Relaxed structures: amorphous Fe76B19Si5

A learned potential made each cell by melting and quenching, and DFT then relaxed it at 0 K.

A cell of the glass, with its volume free (B18Fe74Si5), relaxed in r2SCAN:
97
Lattice="10.0986 0 0 0 10.0986 0 0 0 10.0986" pbc="T T T"
Fe 7.754 4.212 0.135
B 1.1 9.298 0.123
Fe 9.19 0.185 0.212
Fe 5.372 5.855 0.346
Fe 0.233 4.418 0.378
Si 7.156 1.573 0.557
Fe 7.578 6.694 0.589
Fe 0.99 2.106 0.713
Fe 2.671 0.355 0.788
Fe 9.717 8.013 0.938
Fe 6.949 9.168 1.021
Fe 4.428 8.602 1.131
Si 2.486 3.783 1.502
Fe 4.18 2.057 1.576
Fe 3.183 6.196 1.724
B 5.458 0.476 1.843
Fe 2.038 8.345 1.8
B 6.731 5.297 1.933
Fe 9.095 2.407 2.034
Fe 0.484 0.142 2.241
Fe 6.725 3.202 2.161
Fe 0.612 6.054 2.289
B 8.752 9.145 2.293
B 0.57 3.852 2.413
Fe 4.712 4.404 2.431
Fe 8.684 4.781 2.487
Fe 5.544 6.911 2.477
Fe 7.607 0.683 2.795
Fe 7.951 7.16 2.789
Fe 3.322 0.202 3.089
B 3.748 8.002 3.097
Fe 1.523 2.098 3.151
Fe 5.766 9.205 3.296
B 3.517 2.811 3.385
B 2.181 6.928 3.418
Fe 0.215 8.163 3.5
Fe 5.348 1.686 3.704
Fe 2.248 4.578 3.696
Fe 6.642 5.181 4.143
B 1.376 0.186 4.249
Fe 7.605 2.742 4.28
Fe 4.02 6.209 4.272
Fe 9.885 3.782 4.407
Si 8.204 8.901 4.361
Fe 9.585 1.093 4.682
Fe 2.434 8.585 4.661
Fe 8.993 6.438 4.791
Fe 4.444 3.888 4.923
Fe 6.212 7.603 4.942
Fe 2.863 1.875 5.198
Fe 4.463 9.93 5.16
Fe 1.364 6.282 5.251
Fe 6.948 0.333 5.451
B 6.374 3.621 5.757
Fe 0.019 8.677 5.8
Fe 1.973 3.961 6.047
Fe 8.083 4.622 6.076
Fe 4.146 7.491 6.137
Fe 5.458 1.917 6.268
B 0.073 4.846 6.252
B 3.284 5.558 6.328
B 7.345 6.474 6.274
Fe 1.521 0.19 6.448
Fe 5.498 5.397 6.498
Fe 7.99 2.218 6.577
Fe 0.211 2.489 6.65
B 3.25 9.186 6.673
Fe 7.779 8.432 6.809
Fe 9.419 6.633 7.097
B 5.971 7.338 7.113
Fe 1.967 7.68 7.096
B 2.185 2.153 7.263
Fe 5.375 9.301 7.263
Fe 9.167 0.268 7.404
Fe 3.699 0.877 7.482
Fe 3.88 3.707 7.548
Fe 6.614 3.528 7.929
Fe 1.506 5.538 7.903
Fe 9.16 4.359 8.124
B 5.165 2.012 8.313
Fe 6.969 0.673 8.414
Fe 7.159 6.072 8.362
Fe 4.018 6.586 8.361
Fe 0.286 8.507 8.455
B 5.295 4.904 8.647
Fe 1.128 0.844 8.719
Fe 1.32 3.363 8.671
Fe 2.939 9.068 8.852
Fe 9.025 2.258 9.111
Si 8.136 8.53 9.097
Fe 5.846 8.04 9.193
Fe 3.228 2.129 9.374
Si 9.543 6.315 9.398
Fe 3.269 4.804 9.722
Fe 5.013 0.459 9.812
Fe 1.788 7.042 9.869
Fe 5.399 3.199 9.968

A cell of the glass, with its volume free (B20Fe78Si5), relaxed in r2SCAN:
103
Lattice="10.2987 0 0 0 10.2987 0 0 0 10.2987" pbc="T T T"
Fe 0.019 6.514 0.186
Si 8.854 8.414 0.152
Fe 10.286 2.477 0.327
Fe 5.393 0.058 0.668
Fe 2.44 3.307 0.712
Fe 6.235 4.169 0.726
B 0.635 4.556 0.743
Fe 2.583 5.932 0.741
Fe 1.479 8.445 0.836
Fe 9.966 0.086 0.929
Fe 7.569 1.874 0.936
Fe 6.459 8.072 0.859
B 6.653 6.103 1.116
Fe 2.561 0.574 1.246
B 4.192 4.533 1.242
Fe 8.792 4.361 1.281
Fe 4.626 2.375 1.503
Fe 4.024 8.439 1.459
Fe 8.382 6.924 1.988
Fe 7.866 9.652 2.082
Fe 4.808 6.216 2.328
Fe 0.485 5.927 2.415
B 7.113 3.249 2.507
Fe 10.204 8.284 2.534
Si 0.682 1.274 2.621
Fe 0.71 3.549 2.584
B 5.848 9.219 2.602
Fe 6.29 1.144 2.79
Fe 2.818 4.705 2.789
Si 2.478 7.177 2.823
Fe 6.972 5.304 2.937
Fe 4.2 0.078 3.02
Fe 8.773 1.953 3.098
Fe 1.871 9.543 3.084
Fe 2.764 2.132 3.263
Fe 5.065 3.824 3.44
Fe 9.035 4.309 3.639
B 8.53 8.466 3.657
Fe 4.421 8.109 4.004
Fe 9.665 10.183 4
Fe 6.792 7.552 4.206
B 5.497 5.806 4.33
Fe 9.13 6.533 4.322
Fe 6.869 2.585 4.566
Fe 1.04 5.196 4.656
Fe 7.123 10.014 4.678
Fe 4.588 1.622 4.844
Fe 3.521 5.965 4.751
Fe 0.319 2.546 4.857
Fe 1.375 7.925 4.893
Fe 2.986 3.715 5.097
Fe 3.084 9.783 5.085
Fe 7.253 4.993 5.21
B 8.653 3.18 5.255
Si 2.302 1.561 5.728
Fe 9.009 8.57 5.68
Fe 5.228 4.055 6.01
B 3.518 7.722 5.957
Fe 0.637 10.104 6.04
Fe 8.76 1.269 6.058
B 10.142 6.751 6.062
Fe 9.627 4.71 6.21
Fe 5.465 6.704 6.224
Fe 5.171 9.194 6.191
B 7.025 8.263 6.334
B 3.945 0.555 6.695
Fe 6.051 1.514 6.705
Fe 1.89 6.346 6.723
B 0.429 1.674 6.828
Fe 7.94 6.458 6.826
Fe 1.514 3.587 6.927
B 0.444 8.133 6.945
Fe 7.521 3.399 6.987
Fe 2.424 8.979 7.247
Fe 3.94 2.528 7.347
Fe 7.404 10.05 7.323
Fe 3.579 5.054 7.678
Fe 8.827 8.318 8.036
Fe 1.938 1.064 8.095
B 7.879 1.687 8.081
Fe 9.829 3.074 8.062
B 8.541 4.842 8.111
Fe 10.145 6.212 8.13
Fe 4.16 7.523 8.065
Fe 6.193 5.049 8.198
Fe 4.921 10.166 8.4
Fe 6.479 7.931 8.455
Fe 9.742 0.686 8.612
B 2.55 3.095 8.766
Fe 0.592 8.927 8.942
Si 2.052 7.071 9.05
Fe 1.469 4.727 9.149
Fe 6.002 2.071 9.204
Fe 7.957 3.413 9.471
Fe 4.303 3.91 9.593
B 9.688 4.619 9.617
Fe 3.077 9.324 9.645
Fe 7.56 0.029 9.688
Fe 3.6 1.515 9.704
Fe 7.883 6.139 9.706
B 4.979 8.513 9.794
B 1.26 0.352 9.942
Fe 4.986 6.314 10.088

A cell of the glass, with its volume free (B18Fe74Si5), relaxed in r2SCAN:
97
Lattice="10.1407 0 0 0 10.1407 0 0 0 10.1407" pbc="T T T"
Fe 6.009 9.22 0.138
Fe 0.483 1.3 0.345
Fe 4.426 2.777 0.317
Fe 9.567 3.994 0.385
Fe 8.343 0.125 0.466
Fe 3.202 4.934 0.537
Fe 1.988 7.01 0.694
Si 6.815 2.105 0.803
B 1.044 5.192 0.831
Fe 5.572 4.808 0.942
Si 2.685 1.005 1.069
Fe 3.585 8.88 1.211
Fe 1.573 3.187 1.347
Fe 6.719 6.955 1.431
Fe 0.886 9.264 1.399
Fe 9.708 6.551 1.64
B 7.343 8.846 1.56
Fe 4.945 0.83 1.703
Fe 7.745 4.525 1.911
B 9.505 0.324 2.11
Fe 8.817 2.316 2.182
Fe 4.219 6.548 2.202
Fe 7.199 0.521 2.577
Fe 2.082 5.236 2.712
B 6.069 5.484 2.806
Fe 5.592 8.936 2.8
Fe 0.998 1.296 2.884
Fe 3.413 2.552 2.939
Fe 6.035 2.921 2.914
Fe 1.907 7.752 2.939
Fe 8.799 8.517 2.908
Fe 10.013 4.462 2.992
Fe 2.997 10.035 3.294
B 3.866 8.094 3.428
B 1.488 3.182 3.518
Fe 8.045 6.22 3.586
Fe 4.334 4.693 3.693
B 8.28 3.642 3.815
Si 8.99 0.692 4.08
Fe 5.041 0.955 4.215
Fe 5.687 7.028 4.179
Fe 0.359 6.535 4.303
Fe 0.649 9.284 4.29
Fe 6.597 4.542 4.524
Fe 9.954 2.699 4.74
Fe 3.021 6.616 4.766
Fe 7.006 9.518 4.761
Fe 7.291 2.125 4.956
Fe 2.273 4.239 5.047
Fe 2.176 1.584 5.075
Fe 4.154 8.948 5.31
Fe 4.775 3.049 5.519
Fe 8.494 7.675 5.469
Fe 9.001 4.82 5.56
B 7.142 6.091 5.68
B 0.293 8.05 5.865
Fe 4.959 5.723 6.125
Fe 9.248 9.949 6.217
Si 6.145 7.935 6.313
Fe 5.728 0.523 6.527
Fe 1.966 9.006 6.523
B 2.955 2.905 6.644
B 3.341 7.323 6.662
Fe 0.632 6.084 6.782
Fe 0.882 3.296 6.856
Fe 6.89 4.348 6.934
Fe 8.581 2.153 7.049
B 6.486 2.365 7.01
Fe 3.309 0.842 7.095
Fe 3.017 5.002 7.229
Fe 8.156 6.536 7.561
Fe 0.669 0.904 7.797
Fe 4.683 2.717 7.889
Fe 10.012 8.409 7.856
Fe 4.42 8.792 7.939
Fe 7.408 9.002 7.851
B 4.245 6.673 7.953
Fe 9.183 4.308 8.067
B 8.833 0.214 8.389
Fe 2.23 7.227 8.474
Fe 6.678 0.973 8.696
Fe 5.179 5.06 8.735
B 0.376 2.791 8.89
Fe 2.393 2.193 9.026
B 3.467 3.951 8.956
Fe 1.446 4.509 8.993
Si 6.357 7.246 8.995
Fe 6.874 3.466 9.103
Fe 2.121 9.602 9.247
Fe 10.111 6.24 9.266
Fe 4.323 0.568 9.356
Fe 8.72 2.063 9.415
B 10.091 9.692 9.509
Fe 7.787 5.551 9.806
B 0.624 8.107 9.781
Fe 4.339 7.094 10.006
Fe 8.522 7.995 9.989

A cell of the glass, with its volume free (B20Fe78Si5), relaxed in r2SCAN:
103
Lattice="10.2902 0 0 0 10.2902 0 0 0 10.2902" pbc="T T T"
Fe 7.752 4.524 0.107
B 2.012 8.62 0.141
B 2.02 5.444 0.217
Fe 7.988 1.702 0.343
Fe 5.4 2.368 0.329
Fe 8.279 6.919 0.36
Fe 0.451 1.661 0.464
B 5.73 4.408 0.637
Fe 0.06 5.459 0.578
Fe 2.812 2.249 0.665
Fe 8.029 9.344 0.672
Fe 0.021 8.6 0.773
Fe 3.816 8.779 0.837
Fe 6.133 8.175 1.302
Fe 1.846 7.049 1.588
Fe 1.756 10.228 1.676
Fe 4.175 0.604 1.751
Fe 9.627 3.213 1.886
Fe 1.694 3.967 1.875
B 9.996 6.988 1.957
Fe 6.861 3.403 2.054
Fe 4.276 4.516 2.113
Fe 9.51 0.313 2.181
Si 8.615 5.459 2.224
Fe 6.355 5.849 2.284
Fe 6.69 0.337 2.371
B 0.829 1.842 2.57
B 8.094 1.941 2.596
Fe 4.19 7.081 2.596
B 4.883 9.216 2.587
B 2.613 5.612 2.804
Fe 8.383 8.168 2.756
Si 4.999 2.38 2.933
Fe 0.597 8.349 3.325
Fe 2.753 1.848 3.399
Fe 0.464 5.575 3.416
Fe 3 9.217 3.508
Fe 8.387 3.913 3.838
Fe 6.093 8.154 3.768
B 9.508 9.681 4.072
Fe 9.258 1.501 4.198
Fe 3.121 4.3 4.244
Fe 1.058 0.494 4.308
Fe 0.671 3.251 4.291
Fe 5.023 0.151 4.386
Fe 6.804 2.063 4.421
Fe 5.752 4.275 4.444
Fe 2.526 6.889 4.354
Fe 7.438 6.124 4.518
Fe 7.557 9.99 4.705
B 0.589 6.89 5.047
Fe 4.767 6.376 5.13
Fe 9.023 7.89 5.064
B 2.979 0.39 5.189
Fe 4.325 2.356 5.217
B 9.25 3.148 5.572
B 7.576 3.827 5.709
Fe 1.608 8.767 5.688
Fe 9.365 5.295 5.803
Fe 1.504 5.084 5.917
Fe 3.996 8.673 5.861
B 0.091 1.726 5.998
Fe 6.343 8.058 6.064
B 6.167 0.807 6.215
Fe 9.837 9.949 6.238
Fe 2.194 2.71 6.254
Fe 8.122 1.662 6.425
Fe 5.959 2.989 6.686
Fe 6.607 5.417 6.697
Fe 4.056 4.649 6.753
Fe 4.144 0.804 6.905
Fe 1.763 0.47 7.048
Fe 0.172 7.148 7.018
Fe 2.593 6.864 7.084
Si 8.18 7.182 7.183
Fe 7.695 9.727 7.161
Fe 0.116 3.376 7.252
B 0.996 8.84 7.703
Fe 5.006 6.865 7.838
Fe 5.422 9.466 7.848
Fe 8.035 3.728 7.911
Fe 9.47 1.286 8.341
Fe 3.879 2.736 8.291
Fe 6.399 1.473 8.433
Fe 3.092 8.8 8.378
Fe 1.668 4.847 8.49
Fe 9.42 5.601 8.585
Fe 9.386 8.77 8.713
Si 1.64 2.168 8.777
Fe 5.821 4.264 8.783
B 7.234 5.918 8.793
Fe 6.991 8.132 9.034
B 7.879 0.002 9.164
Fe 1.052 7.187 9.273
Fe 1.116 10.082 9.327
Fe 3.733 0.575 9.463
Si 9.735 3.425 9.649
B 5.002 8.268 9.571
Fe 3.379 6.802 9.774
Fe 3.752 4.439 10.007
B 9.496 0.126 10.153
Fe 5.707 6.299 10.215
Fe 5.937 10.191 10.195
